Relaxed surfaces of Mn3Li4Cl10 (C2/m)

Miller indices refer to the conventional cell with roughly a = 25.9 Å, b = 3.7 Å, c = 7.4 Å, beta = 98.2°. A slab's termination, or an adsorbate's site, needn't be the most stable one. Unless it was free, the lattice is the bulk crystal's, which may come from another functional.

A (100) slab (10 Cl, 4 Li and 3 Mn atoms, net moment 5 μB), relaxed in r2SCAN+rVV10+U:
17
Lattice="3.6519 0 0 0 7.1963 0 0 0 24.6909" pbc="T T F"
Cl 0 0.028 7.155
Cl 0 3.386 7.154
Mn 1.826 1.707 7.353
Li 0 3.536 9.729
Li 0 7.081 9.732
Cl 1.826 1.706 9.811
Cl 1.826 5.305 9.803
Cl 0 3.564 12.345
Mn 1.826 5.304 12.345
Cl 0 7.044 12.346
Cl 1.826 1.706 14.88
Cl 1.826 5.304 14.888
Li 0 3.527 14.959
Li 0 7.073 14.962
Mn 1.826 1.705 17.338
Cl 0 0.027 17.537
Cl 0 3.384 17.536

A (11-2) slab (50 Cl, 20 Li and 15 Mn atoms, net moment 25 μB), relaxed in r2SCAN+rVV10+U:
85
Lattice="10.2534 0 0 -2.6286 12.9446 0 0 0 24.7989" pbc="T T F"
Cl 4.95 5.039 6.869
Cl 2.316 7.692 6.858
Cl 7.433 12.799 6.859
Cl 7.746 7.863 7.175
Cl 7.715 2.412 7.322
Cl 2.422 2.713 7.31
Cl -0.023 10.255 7.284
Cl 4.966 10.411 7.28
Cl 2.567 12.939 7.253
Li 5.144 2.775 7.372
Cl 0.058 5.25 7.355
Mn -0.06 7.792 7.394
Li 2.516 10.175 7.409
Li 7.631 10.429 7.359
Mn 5.083 12.884 7.446
Li 0.065 2.146 7.471
Mn 2.702 5.231 7.485
Mn 7.429 7.702 9.647
Li 7.625 2.501 9.813
Li 2.506 2.626 9.785
Cl 4.984 7.764 9.781
Cl 7.556 10.245 9.824
Li 4.97 10.263 9.782
Li -0.164 10.442 9.787
Cl 2.401 10.391 9.845
Cl -0.12 12.94 9.843
Mn 2.402 12.926 9.793
Cl 5.064 2.503 9.854
Cl -0.09 2.605 9.88
Mn 0.009 5.136 9.943
Cl 2.476 5.134 9.916
Cl 7.671 5.169 9.894
Cl -0.203 7.728 9.873
Cl 4.949 12.882 9.913
Mn 4.854 7.699 12.264
Cl 7.437 7.709 12.279
Cl 2.345 12.894 12.342
Cl 2.474 2.47 12.427
Li 5.03 2.48 12.423
Li -0.11 2.572 12.417
Cl 7.553 2.646 12.406
Cl -0.133 5.07 12.407
Cl 2.403 7.796 12.392
Cl 4.97 10.22 12.393
Li 2.381 10.294 12.382
Cl -0.204 10.396 12.372
Li 7.494 10.386 12.376
Mn -0.179 12.905 12.399
Cl 5.087 5.157 12.52
Mn 7.67 5.167 12.535
Cl 7.55 12.916 12.457
Cl 2.473 5.138 14.926
Cl -0.206 7.732 14.883
Mn 2.261 7.73 14.856
Cl 4.852 7.697 14.905
Cl 2.36 10.261 14.919
Cl 7.46 10.363 14.945
Cl 4.946 12.928 14.885
Li 2.435 2.424 15.012
Cl -0.131 2.475 14.954
Cl 4.968 2.621 14.975
Li 7.553 2.603 15.017
Cl 7.539 5.102 15.018
Li -0.235 10.24 15.014
Li 4.898 10.365 14.986
Cl -0.238 12.87 14.956
Mn 7.493 12.885 15.006
Mn 5.094 5.164 15.152
Mn -0.432 7.635 17.313
Li 2.205 10.72 17.327
Li 4.893 2.437 17.44
Li -0.246 2.691 17.39
Mn 2.33 5.074 17.405
Cl 2.213 7.616 17.444
Li 7.38 10.091 17.427
Mn 4.812 12.926 17.353
Cl 7.558 2.455 17.519
Cl 2.294 2.611 17.515
Cl -0.152 10.153 17.489
Cl 4.808 10.454 17.477
Cl 7.328 12.871 17.546
Cl 4.778 5.003 17.624
Cl 5.091 0.067 17.94
Cl -0.046 5.174 17.941
Cl 7.574 7.827 17.93

A (201) slab (40 Cl, 16 Li and 12 Mn atoms, net moment 20 μB), relaxed in r2SCAN+rVV10+U:
68
Lattice="7.3038 0 0 1.8259 15.8163 0 0 0 26.0714" pbc="T T F"
Li 1.828 9.412 7.627
Li 1.826 3.1 7.684
Cl 1.826 7.272 8.56
Cl 3.637 10.362 8.631
Cl 7.319 10.363 8.628
Cl 1.833 13.527 8.607
Cl 5.47 13.526 8.604
Cl 5.477 0.945 8.748
Cl 1.826 0.955 8.66
Cl 3.624 4.042 8.683
Cl 7.332 4.043 8.682
Cl 5.478 7.19 8.679
Mn 7.303 14.529 9.94
Mn 3.694 8.271 10.047
Mn 7.263 8.269 10.045
Li 5.484 11.436 9.984
Mn 3.653 14.488 9.969
Li 5.477 5.125 10.062
Li 1.82 11.439 10.059
Mn 3.692 2.037 10.238
Mn 7.263 2.038 10.235
Li 1.827 5.051 10.208
Cl 3.636 6.238 11.548
Cl 7.32 6.236 11.549
Cl 1.824 9.27 11.469
Cl 5.48 9.31 11.507
Cl 3.652 12.514 11.525
Cl 7.302 12.54 11.509
Cl 1.844 15.577 11.451
Cl 5.459 15.58 11.451
Cl 1.824 2.976 11.55
Cl 5.479 3.074 11.56
Li 1.822 7.294 13.004
Li 5.482 7.265 13.012
Li 1.822 13.411 13.059
Li 5.482 13.382 13.067
Cl 7.303 1.785 14.512
Cl 3.654 1.884 14.521
Cl 3.651 8.162 14.547
Cl 3.668 14.437 14.523
Cl 7.288 14.44 14.522
Cl 1.844 5.096 14.62
Cl 5.46 5.099 14.62
Cl 7.305 8.136 14.562
Cl 1.823 11.366 14.565
Cl 5.48 11.405 14.603
Mn 1.786 2.822 15.834
Mn 5.518 2.822 15.837
Li 5.477 15.625 15.863
Li 5.483 9.236 16.013
Mn 3.61 12.404 16.024
Mn 7.345 12.406 16.027
Li 1.827 15.551 16.01
Mn 7.305 6.146 16.131
Mn 3.651 6.188 16.103
Li 1.82 9.24 16.087
Cl 7.304 3.914 17.323
Cl 1.854 0.818 17.388
Cl 5.45 0.817 17.39
Cl 3.652 3.905 17.412
Cl 3.667 10.313 17.44
Cl 7.288 10.313 17.443
Cl 1.826 13.486 17.392
Cl 1.833 7.15 17.467
Cl 5.471 7.149 17.465
Cl 5.478 13.403 17.511
Li 3.652 1.759 18.387
Li 5.476 11.264 18.444

A (31-2) slab (50 Cl, 20 Li and 15 Mn atoms, net moment 25 μB), relaxed in r2SCAN+rVV10+U:
85
Lattice="10.2534 0 0 -5.2299 13.1831 0 0 0 26.2834" pbc="T T F"
Cl 7.328 4.742 6.541
Cl 2.792 4.887 7.058
Mn 5.171 4.667 7.343
Li 7.736 2.674 7.648
Cl -0.024 2.39 7.677
Cl -2.852 13.031 7.723
Li 2.587 2.304 7.798
Cl 5.088 2.292 7.751
Cl 2.567 13.111 8.119
Mn -5.177 13.165 8.3
Cl 4.984 10.7 8.632
Cl 2.28 8.055 8.742
Cl -0.075 10.591 8.653
Li -2.648 10.807 8.693
Li 2.501 10.572 8.788
Cl -2.551 8.207 9.019
Mn -0.107 8.192 9.198
Mn 2.588 5.644 9.518
Cl 5.076 5.498 9.616
Cl -0.018 5.658 9.609
Li -0.033 2.959 10.104
Li 5.048 2.997 10.145
Cl 2.476 3.11 10.119
Cl 7.659 2.944 10.151
Mn 7.634 0.462 10.615
Cl -0.077 0.459 10.72
Cl 5.107 0.462 10.671
Li 4.963 11.057 11.104
Li -0.165 11.204 11.084
Cl -2.703 11.05 11.171
Cl 2.398 11.17 11.165
Mn -2.832 8.531 11.485
Cl 4.978 8.626 11.611
Cl -0.206 8.591 11.657
Cl 2.468 6.036 12.009
Mn 0.035 6.078 12.227
Cl 7.692 6.097 12.204
Cl 5.071 3.446 12.647
Cl -0.088 3.604 12.593
Li 2.51 3.597 12.582
Li 7.635 3.429 12.655
Cl 7.575 0.947 13.106
Mn 5.051 0.971 13.142
Cl 2.526 0.995 13.177
Li -2.764 11.696 13.628
Cl -0.199 11.679 13.636
Li 2.361 11.528 13.701
Cl 4.96 11.521 13.691
Cl -2.821 9.028 14.079
Mn 4.837 9.047 14.057
Cl 2.404 9.089 14.274
Cl 5.078 6.534 14.626
Cl -0.107 6.498 14.673
Mn -2.55 6.594 14.798
Cl 2.474 3.955 15.119
Cl 7.574 4.075 15.113
Li 5.036 3.921 15.199
Li -0.092 4.068 15.18
Cl -0.075 1.483 15.564
Cl 4.995 1.479 15.612
Mn 2.467 1.48 15.668
Li -0.176 12.128 16.139
Cl -2.788 12.181 16.133
Cl 2.395 12.015 16.164
Li 4.905 12.165 16.179
Cl 4.89 9.467 16.674
Cl -0.205 9.627 16.668
Mn 2.284 9.481 16.765
Mn 4.979 6.933 17.085
Cl 7.422 6.918 17.264
Li 2.371 4.553 17.496
Cl 2.592 7.07 17.541
Li 7.519 4.318 17.591
Cl 4.947 4.534 17.631
Cl -0.112 4.424 17.651
Mn -0.204 1.96 17.983
Cl 2.305 2.014 18.164
Cl -0.217 12.833 18.532
Li 2.284 12.821 18.486
Cl 7.723 2.094 18.56
Li -2.865 12.451 18.635
Cl 4.896 12.734 18.606
Mn -0.3 10.458 18.94
Cl 2.079 10.238 19.225
Cl -2.457 10.383 19.743

A (71-2) slab (50 Cl, 20 Li and 15 Mn atoms, net moment 25 μB), relaxed in r2SCAN+rVV10+U:
85
Lattice="10.2534 0 0 -0.1792 15.0223 0 0 0 25.0439" pbc="T T F"
Cl 5.296 10.301 7.068
Cl 9.923 10.026 7.209
Cl 7.345 4.054 7.272
Cl 4.416 13.964 7.273
Li 7.534 9.849 7.406
Cl 2.811 4.32 7.715
Cl 0.046 13.732 7.97
Mn 5.195 4.238 8.068
Li 5.636 12.252 8.208
Cl 2.328 7.781 8.297
Mn 2.416 13.578 8.328
Cl 7.689 7.81 8.601
Mn -0.085 8.079 8.626
Li 3.808 9.591 8.678
Li 7.75 2.464 8.992
Cl 0.01 2.244 9.06
Cl 5.09 2.142 9.235
Li 2.591 2.331 9.231
Li 10.09 11.546 9.151
Cl 2.384 11.431 9.416
Cl 7.582 11.45 9.44
Mn 2.599 5.8 9.843
Cl 0.015 5.831 9.883
Cl 5.08 5.715 9.984
Mn 10.216 0.038 10.181
Cl 2.521 0.014 10.27
Cl 7.704 0.035 10.258
Cl 4.994 9.2 10.733
Mn 7.442 9.174 10.664
Cl 10.038 9.268 10.795
Cl 2.499 3.643 11.239
Li -0.018 3.464 11.273
Li 5.067 3.526 11.311
Cl 7.662 3.503 11.293
Li 7.47 12.87 11.549
Cl 10.061 12.878 11.473
Li 2.355 12.647 11.67
Cl 4.941 12.762 11.668
Cl 2.466 7.038 12.036
Mn 0.033 7.057 12.224
Cl 7.703 7.099 12.191
Cl 10.165 1.258 12.432
Mn 7.652 1.301 12.522
Cl 5.139 1.343 12.612
Mn 4.839 10.566 12.819
Cl 7.422 10.524 12.853
Cl 2.406 10.586 13.008
Cl 10.184 4.862 13.376
Li 2.516 4.977 13.374
Li 7.655 4.754 13.495
Cl 5.064 4.745 13.57
Li 10.058 14.097 13.733
Cl 2.373 13.981 13.805
Cl 7.463 14.121 13.751
Li 4.89 14.16 13.77
Cl 5.087 8.356 14.249
Cl 10.131 8.424 14.311
Mn 7.683 8.45 14.38
Cl 2.53 2.587 14.774
Cl 7.6 2.566 14.785
Mn 5.088 2.563 14.863
Cl 10.045 11.909 15.06
Mn 2.273 11.824 15.201
Cl 4.857 11.792 15.161
Cl 2.487 6.193 15.628
Cl 7.543 6.173 15.604
Li 2.46 0.27 15.813
Cl 10.214 0.459 15.809
Li 5.035 6.077 15.893
Cl 5.04 0.357 15.984
Li 7.554 0.137 16.052
Li 1.064 8.033 16.365
Mn 4.956 9.545 16.418
Cl 7.436 9.814 16.443
Mn 2.455 4.045 16.716
Cl 2.543 9.843 16.747
Li 9.489 5.372 16.835
Mn 9.93 13.386 16.975
Cl 4.825 3.892 17.074
Cl 2.061 13.303 17.329
Li 7.591 7.775 17.638
Cl 0.456 3.66 17.771
Cl 5.202 7.598 17.835
Cl 7.78 13.57 17.772
Cl 9.829 7.322 17.976

A (311) slab (40 Cl, 16 Li and 12 Mn atoms, net moment 20 μB), relaxed in r2SCAN+rVV10+U with the first 34 atoms held:
68
Lattice="8.0699 0 0 0.7917 14.1605 0 0 0 28.8576" pbc="T T F"
Cl 1.387 5.143 11.54
Li 3.151 13.59 11.787
Cl 3.872 7.903 11.904
Cl 6.297 10.514 12.168
Mn 6.979 4.808 12.256
Cl 8.766 13.297 12.533
Li 1.432 7.586 12.649
Cl 2.337 1.714 12.787
Mn 3.904 10.2 12.94
Cl 4.679 4.525 13.094
Li 6.376 12.813 13.232
Cl 7.112 7.102 13.348
Mn 8.107 1.43 13.624
Cl 1.51 9.885 13.712
Cl 3.936 12.496 13.977
Li 4.656 6.809 14.094
Cl 5.629 1.096 14.34
Cl 7.804 3.823 14.517
Li 1.499 12.27 14.763
Cl 2.219 6.583 14.881
Cl 4.645 9.193 15.145
Mn 5.326 3.488 15.233
Cl 7.113 11.976 15.51
Li 7.849 6.266 15.626
Cl 0.684 0.393 15.764
Mn 2.251 8.879 15.917
Cl 3.026 3.205 16.071
Li 4.723 11.492 16.209
Cl 5.459 5.782 16.325
Mn 6.454 0.11 16.601
Cl 7.928 8.565 16.689
Cl 2.284 11.176 16.954
Li 3.004 5.488 17.071
Cl 4.768 13.936 17.317
Cl 0.563 7.395 7.293
Li 7.729 9.269 8.348
Cl 1.412 3.856 8.506
Cl 7.722 11.687 8.815
Cl 5.353 9.164 8.971
Mn 0.548 6.01 9.208
Cl 1.451 0.388 9.656
Li 3.08 8.964 9.89
Mn 5.625 11.448 9.993
Cl 6.325 5.816 10.07
Li 8.17 13.645 10.177
Cl 0.75 8.394 10.438
Mn 1.459 2.623 10.585
Cl 3.172 11.218 10.691
Cl 5.668 13.705 10.915
Li 6.301 8.085 11.098
Cl 7.167 2.437 11.389
Cl 6.266 2.481 17.469
Li 7.925 10.994 17.76
Cl 0.488 5.373 17.943
Cl 2.983 7.861 18.167
Mn 3.905 2.295 18.273
Cl 5.405 10.685 18.419
Li 6.055 5.434 18.68
Cl 7.9 13.262 18.788
Mn 0.53 7.631 18.865
Li 3.075 10.115 18.967
Cl 3.912 4.53 19.202
Mn 5.607 13.069 19.65
Cl 0.802 9.915 19.887
Cl 6.503 7.392 20.043
Cl 3.951 1.063 20.352
Li 6.496 9.81 20.509
Cl 5.592 11.684 21.565

A (112) slab (50 Cl, 20 Li and 15 Mn atoms, net moment 25 μB), relaxed in r2SCAN+rVV10+U:
85
Lattice="10.2534 0 0 -0.0272 13.2088 0 0 0 26.6087" pbc="T T F"
Cl 2.074 7.537 6.585
Cl 7.834 7.197 7.144
Mn 10.197 7.535 7.423
Li 2.535 9.547 7.766
Cl 5.007 9.775 7.791
Cl 7.384 12.285 7.826
Li 7.566 9.886 7.936
Cl 10.046 9.879 7.906
Cl 2.566 12.242 8.258
Mn 5.064 12.182 8.454
Cl 2.274 3.994 8.741
Li 7.667 1.173 8.931
Cl 5.075 1.421 8.856
Cl 10.081 1.531 8.886
Li 2.554 1.68 8.916
Cl 7.777 4.06 9.329
Mn 0.093 3.92 9.535
Mn 7.489 6.582 9.573
Cl 5.032 6.608 9.679
Cl 10.097 6.563 9.691
Li 4.954 9.058 10.178
Cl 2.383 9.225 10.248
Cl 7.54 9.043 10.26
Li 10.051 9.33 10.306
Mn 2.405 11.703 10.755
Cl 10.127 11.741 10.846
Cl 4.947 11.65 10.863
Cl 2.463 0.954 11.33
Li 5.019 0.975 11.306
Li 10.138 1.043 11.312
Cl 7.552 1.072 11.392
Cl 5.079 3.54 11.899
Mn 7.662 3.548 11.943
Cl 10.134 3.471 11.907
Mn 4.856 6.078 12.098
Cl 2.402 6.112 12.249
Cl 7.452 6.086 12.153
Cl 4.955 8.523 12.726
Li 2.375 8.579 12.722
Cl 10.05 8.709 12.747
Li 7.474 8.709 12.78
Cl 2.348 11.159 13.242
Mn 10.074 11.168 13.304
Cl 7.547 11.177 13.367
Li 2.448 0.419 13.829
Cl 10.126 0.418 13.862
Li 7.548 0.548 13.887
Cl 4.967 0.605 13.883
Cl 7.521 3.015 14.36
Cl 2.47 3.041 14.455
Mn 5.067 3.05 14.511
Mn 2.26 5.579 14.666
Cl 4.844 5.587 14.71
Cl 10.042 5.656 14.702
Cl 2.37 8.055 15.217
Li 10.038 8.084 15.296
Li 4.904 8.152 15.303
Cl 7.459 8.173 15.279
Cl 4.948 10.686 15.746
Cl 10.022 10.595 15.763
Mn 7.49 10.633 15.854
Cl 2.382 0.084 16.349
Li 10.097 13.006 16.303
Li 4.969 0.069 16.431
Cl 7.512 13.111 16.36
Cl 4.89 2.519 16.93
Cl 10.078 2.564 16.918
Mn 2.434 2.545 17.036
Mn 9.829 5.207 17.074
Cl 2.145 5.068 17.279
Li 7.368 7.447 17.693
Cl 10.095 7.596 17.723
Li 2.256 7.954 17.677
Cl 4.848 7.706 17.752
Cl 7.648 5.133 17.868
Mn 4.831 10.154 18.154
Cl 7.329 10.094 18.351
Li 2.329 12.45 18.673
Cl 10.102 12.457 18.702
Cl 2.511 10.051 18.783
Cl 4.889 12.561 18.818
Li 7.36 12.789 18.843
Mn 9.979 1.592 19.186
Cl 2.088 1.93 19.464
Cl 7.849 1.591 20.024

A (31-1) slab (40 Cl, 16 Li and 12 Mn atoms, net moment 20 μB), relaxed in r2SCAN+rVV10+U:
68
Lattice="8.0699 0 0 -4.1661 13.5569 0 0 0 26.6131" pbc="T T F"
Cl -1.115 3.94 7.479
Cl 4.4 6.643 7.487
Cl -0.424 12.15 7.545
Li 3.952 0.855 7.717
Cl 2.21 9.568 7.88
Cl 1.684 1.398 7.957
Li -0.582 2.082 8.735
Mn 5.087 4.667 8.72
Mn 2.404 7.279 8.655
Li -0.054 9.915 8.663
Mn -2.469 12.563 8.789
Cl 0.015 7.363 9.306
Cl 3.184 12.902 9.348
Cl 4.864 2.107 9.421
Cl -2.561 10.194 9.405
Cl 2.539 4.722 9.498
Li 3.08 10.437 9.952
Li 2.474 2.256 10.267
Cl 5.671 5.16 11.033
Cl 3.082 7.886 10.99
Cl 0.675 10.513 10.979
Cl -1.753 13.324 11.027
Cl 0.039 2.441 11.056
Mn 0.549 8.051 11.634
Mn 8.055 0.008 11.743
Li -1.81 10.73 11.698
Li 5.659 2.784 11.816
Mn 3.338 5.462 11.834
Cl 5.682 0.277 12.529
Cl 3.23 3.036 12.547
Cl -1.732 8.394 12.484
Cl 3.851 11.168 12.455
Cl 0.876 5.696 12.603
Li 1.419 11.374 13.202
Li 0.832 3.151 13.411
Cl 1.375 8.828 14.01
Cl 0.735 0.69 14.084
Cl 3.983 6.13 14.129
Cl -0.979 11.489 14.066
Cl 6.47 3.357 14.158
Mn -1.087 9.063 14.779
Li -3.408 11.74 14.797
Mn 6.432 0.959 14.87
Li 4.061 3.795 14.915
Mn 1.702 6.473 14.979
Cl 4.005 1.201 15.586
Cl 1.577 4.012 15.634
Cl -0.83 6.639 15.623
Cl 4.65 9.365 15.58
Cl 2.212 12.084 15.557
Li -0.223 12.269 16.346
Li -0.829 4.088 16.661
Cl -0.288 9.803 17.115
Cl 4.812 4.33 17.209
Cl -2.613 12.417 17.193
Cl 7.137 1.622 17.265
Cl 2.236 7.162 17.307
Mn 4.72 1.962 17.824
Li 2.305 4.61 17.95
Mn -2.836 9.858 17.893
Li 2.834 12.443 17.878
Mn -0.153 7.246 17.958
Cl 0.041 4.956 18.733
Cl 0.568 13.126 18.657
Li 2.465 0.113 18.896
Cl 2.675 2.375 19.068
Cl -2.148 7.881 19.126
Cl 3.366 10.585 19.134

A (51-2) slab (50 Cl, 20 Li and 15 Mn atoms, net moment 25 μB), relaxed in r2SCAN+rVV10+U with the first 35 atoms held:
85
Lattice="10.2534 0 0 2.4222 13.8983 0 0 0 27.556" pbc="T T F"
Mn 0 0 11.391
Cl 7.719 0.035 11.409
Cl 5.091 5.707 11.914
Mn 2.631 5.82 11.982
Cl 10.283 5.792 11.953
Li 4.965 11.44 12.33
Cl 2.397 11.542 12.284
Li 10.08 11.551 12.273
Cl 7.548 11.415 12.361
Cl 2.526 3.416 12.808
Li 5.109 3.392 12.839
Cl 7.677 3.289 12.885
Li 10.248 3.28 12.896
Mn 7.444 9.011 13.187
Cl 10.044 9.039 13.216
Cl 4.983 9.124 13.254
Mn 7.652 0.933 13.778
Cl 10.186 0.898 13.76
Cl 5.118 0.968 13.796
Cl 2.49 6.64 14.302
Cl 7.682 6.725 14.34
Mn 10.283 6.753 14.369
Cl 4.947 12.348 14.748
Li 2.364 12.373 14.717
Li 7.478 12.485 14.66
Cl 10.049 12.475 14.671
Li 2.508 4.325 15.226
Cl 10.178 4.35 15.195
Cl 5.076 4.222 15.272
Li 7.647 4.213 15.283
Mn 4.842 9.944 15.574
Cl 7.443 9.973 15.603
Cl 2.382 10.057 15.642
Cl 7.585 1.831 16.147
Mn 5.051 1.866 16.165
Cl 9.911 3.557 6.712
Cl 5.439 4.24 7.185
Mn 7.745 3.679 7.497
Cl 2.665 1.342 8.148
Li 10.438 1.695 8.08
Cl 7.561 1.372 8.177
Li 5.191 1.079 8.439
Cl 7.376 12.635 8.623
Cl 2.554 12.976 8.986
Mn 5.049 12.967 9.184
Mn 5.161 4.686 9.627
Cl 2.715 4.799 9.596
Cl 7.673 4.762 9.671
Cl 4.941 10.604 9.94
Cl 10.163 10.466 9.956
Li 7.582 10.656 9.997
Li 2.473 10.481 10.112
Li 2.567 2.485 10.408
Cl 5.13 2.365 10.52
Li 7.699 2.378 10.478
Cl 10.262 2.352 10.48
Cl 2.29 8.054 10.677
Cl 7.69 8.206 10.802
Mn 10.142 8.182 10.899
Cl 4.952 13.886 11.468
Cl 2.521 1.878 16.088
Mn 7.584 7.583 16.657
Cl 10.036 7.558 16.754
Cl 5.183 7.711 16.879
Cl 2.343 13.4 17.036
Li 4.906 13.28 17.147
Cl 7.465 13.412 17.076
Li 10.027 13.386 17.078
Li 5 5.284 17.444
Li 10.144 5.108 17.559
Cl 2.532 5.16 17.616
Cl 7.563 5.298 17.6
Cl 10.054 11.003 17.885
Mn 2.312 11.079 17.929
Cl 4.758 10.965 17.96
Mn 2.424 2.797 18.372
Cl 4.919 2.788 18.57
Cl 10.35 3.13 18.933
Li 10.113 0.788 19.117
Cl 2.386 0.524 19.408
Cl 7.743 0.494 19.379
Li 4.866 0.171 19.476
Mn 9.982 12.085 20.059
Cl 2.034 11.524 20.371
Cl 7.815 12.207 20.844

A (51-1) slab (40 Cl, 16 Li and 12 Mn atoms, net moment 20 μB), relaxed in r2SCAN+rVV10+U:
68
Lattice="8.0699 0 0 2.2513 14.8537 0 0 0 26.6355" pbc="T T F"
Cl 0.17 1.042 6.79
Li 7.85 13.127 7.748
Cl 5.589 13.732 7.868
Cl 7.61 10.896 8.069
Mn 6.618 1.825 8.244
Cl 4.307 2.323 8.517
Li 3.334 14.471 8.478
Cl 2.231 8.591 8.97
Cl 4.527 5.813 9.275
Mn 5.612 11.594 9.256
Cl 8.759 14.498 9.392
Li 8.032 9.029 9.694
Cl 3.193 12.06 9.69
Li 4.069 0.268 9.958
Cl 7.32 3.225 10.04
Mn 2.437 6.524 10.216
Cl 5.521 9.445 10.401
Cl 1.65 0.607 10.632
Mn 4.91 3.826 10.63
Cl 8.101 6.757 10.816
Li 3.096 9.798 10.862
Cl 6.284 12.85 11.268
Li 7.267 1.109 11.476
Cl 2.483 4.182 11.476
Cl 8.744 10.147 11.828
Cl 4.849 1.581 11.948
Mn 3.86 13.249 11.879
Cl 3.076 7.586 12.389
Li 6.27 10.449 12.535
Cl 9.581 13.662 12.661
Li 2.481 1.89 12.768
Cl 5.616 4.89 12.806
Mn 8.604 7.89 12.978
Cl 3.849 11.068 13.125
Cl 8.125 2.188 13.511
Mn 3.37 5.367 13.657
Cl 6.357 8.367 13.83
Li 9.493 11.366 13.867
Cl 4.644 14.448 13.975
Li 5.703 2.808 14.1
Cl 8.898 5.67 14.246
Cl 7.125 11.676 14.687
Mn 0.044 0.008 14.757
Cl 3.23 3.109 14.808
Cl 1.42 9.074 15.16
Li 4.707 12.147 15.159
Cl 5.69 0.406 15.368
Li 0.807 3.459 15.774
Cl 3.872 6.5 15.819
Mn 7.064 9.43 16.005
Cl 2.254 12.65 16.004
Cl 6.452 3.812 16.235
Mn 1.467 6.732 16.42
Cl 4.654 10.032 16.595
Li 7.905 12.988 16.677
Cl 0.711 1.197 16.945
Li 3.942 4.227 16.941
Cl 5.466 13.612 17.243
Mn 6.362 1.663 17.379
Cl 7.447 7.443 17.361
Cl 1.673 4.665 17.665
Cl 7.667 10.933 18.118
Li 2.821 13.639 18.157
Mn 5.355 11.431 18.391
Cl 4.364 2.361 18.567
Cl 8.636 14.378 18.768
Li 4.123 0.13 18.888
Cl 3.734 12.215 19.846

A (100) slab (20 Cl, 8 Li and 6 Mn atoms, net moment 10 μB), relaxed in r2SCAN+rVV10+U:
34
Lattice="3.6519 0 0 0 14.3927 0 0 0 27.2761" pbc="T T F"
Cl 0 10.818 7.135
Cl 0 14.182 7.095
Mn 1.826 12.497 7.335
Cl 1.826 5.317 9.507
Li 0 0.018 9.638
Li 0 10.644 9.736
Cl 1.826 1.75 9.814
Li 0 6.896 9.845
Cl 1.826 8.834 9.786
Cl 1.826 12.536 9.776
Li 0 3.75 9.939
Cl 0 10.666 12.249
Mn 1.826 9.024 12.317
Cl 0 0.014 12.35
Mn 1.826 1.846 12.357
Cl 0 3.511 12.354
Cl 0 7.173 12.376
Cl 1.826 1.507 14.926
Cl 1.826 8.74 14.9
Cl 1.826 12.402 14.922
Mn 0 14.067 14.919
Cl 1.826 5.247 15.028
Mn 0 6.889 14.959
Li 1.826 12.163 17.337
Li 1.826 9.017 17.431
Cl 0 3.377 17.5
Li 1.826 5.27 17.54
Cl 0 7.08 17.49
Cl 0 14.163 17.462
Li 1.826 1.503 17.638
Cl 0 10.596 17.769
Mn 0 3.416 19.941
Cl 1.826 5.095 20.141
Cl 1.826 1.731 20.181

A (001) slab (20 Cl, 8 Li and 6 Mn atoms, net moment 10 μB), relaxed in r2SCAN+rVV10+U with the first 13 atoms held:
34
Lattice="3.6519 0 0 1.8259 13.082 0 0 0 27.8859" pbc="T T F"
Cl 1.826 12.005 11.487
Cl 1.826 6.943 12.034
Mn 1.826 9.514 12.002
Li 1.826 4.295 12.472
Cl 1.826 1.802 12.926
Li 3.652 12.303 13.29
Cl 3.652 9.833 13.625
Cl 3.652 4.569 14.261
Mn 3.652 2.082 14.661
Cl 1.826 12.676 15.061
Cl 1.826 7.412 15.697
Li 1.826 4.942 16.032
Cl 1.826 2.361 16.396
Cl 3.652 3.248 7.159
Cl 1.826 11.888 7.877
Mn 3.652 1.121 8.099
Cl 1.826 6.427 8.533
Li 1.826 3.995 8.682
Cl 1.826 1.364 9.647
Li 3.652 11.768 9.593
Cl 3.652 9.26 10.144
Mn 3.652 6.677 10.196
Cl 3.652 4.229 10.689
Li 3.652 12.865 16.746
Cl 3.652 10.319 17.276
Mn 3.652 7.659 17.368
Cl 3.652 5.176 17.76
Cl 1.826 13.08 18.502
Mn 1.826 10.542 19.093
Cl 1.826 8.049 19.169
Li 3.652 3.521 19.422
Li 1.826 0.366 20.034
Cl 1.826 2.615 20.415
Cl 3.652 11.083 20.719

A (111) slab (40 Cl, 16 Li and 12 Mn atoms, net moment 20 μB), relaxed in r2SCAN+rVV10+U:
68
Lattice="8.0699 0 0 -0.8609 13.1807 0 0 0 27.4087" pbc="T T F"
Cl -0.177 7.955 7.002
Cl 3.058 2.498 7.759
Li -0.419 10.112 7.786
Cl -0.41 12.57 7.762
Cl 2.995 7.084 8.389
Cl 5.356 10.094 8.53
Mn 2.996 4.714 8.558
Li 0.923 1.579 8.652
Mn 5.597 12.513 9.044
Cl 0.615 4.641 9.15
Mn 0.477 7.213 9.15
Cl 6.511 1.782 9.358
Li 3.249 9.333 9.393
Cl 3.179 12.513 9.69
Cl 0.815 9.621 9.925
Li 4.091 1.829 10.029
Cl 6.319 7.106 10.285
Cl 3.945 4.264 10.708
Li 6.306 9.518 10.827
Cl 1.544 1.702 11.024
Cl 6.317 12.055 11.365
Mn 1.607 4.188 11.604
Cl 3.876 9.465 11.697
Li 7.192 1.432 11.754
Cl 1.375 6.706 11.792
Mn 3.867 11.979 12.085
Cl 7.236 4.007 12.362
Li 1.433 9.295 12.432
Cl 4.798 1.256 12.581
Mn 7.011 6.564 12.588
Cl 1.514 11.807 12.928
Cl 7.134 9.023 13.181
Li 2.353 1.206 13.366
Cl 4.715 6.46 13.517
Cl 2.301 3.652 13.892
Li 4.663 8.906 14.043
Cl 7.952 1.088 14.228
Cl 4.641 11.485 14.481
Mn 0.005 3.548 14.821
Cl 2.218 8.856 14.828
Li 5.583 0.816 14.977
Cl -0.22 6.104 15.047
Mn 2.288 11.313 15.324
Cl 5.641 3.405 15.617
Cl 3.14 0.646 15.712
Li -0.176 8.68 15.654
Mn 5.409 5.923 15.805
Cl -0.162 11.237 16.044
Cl 5.472 8.41 16.384
Li 0.71 0.594 16.582
Cl 3.071 5.848 16.701
Cl 0.697 3.005 17.124
Li 2.925 8.283 17.38
Cl 6.201 0.49 17.483
Cl 2.976 10.78 17.718
Li 3.767 0.779 18.016
Cl 0.505 8.329 18.051
Mn 6.539 2.899 18.259
Cl 6.401 5.47 18.259
Mn 0.558 10.779 18.365
Li 6.093 8.533 18.756
Cl 1.66 0.018 18.879
Mn 4.02 5.398 18.85
Cl 4.021 3.028 19.019
Li 7.435 -0.001 19.622
Cl 3.958 7.614 19.649
Cl 6.565 10.722 19.647
Cl 7.193 2.157 20.406
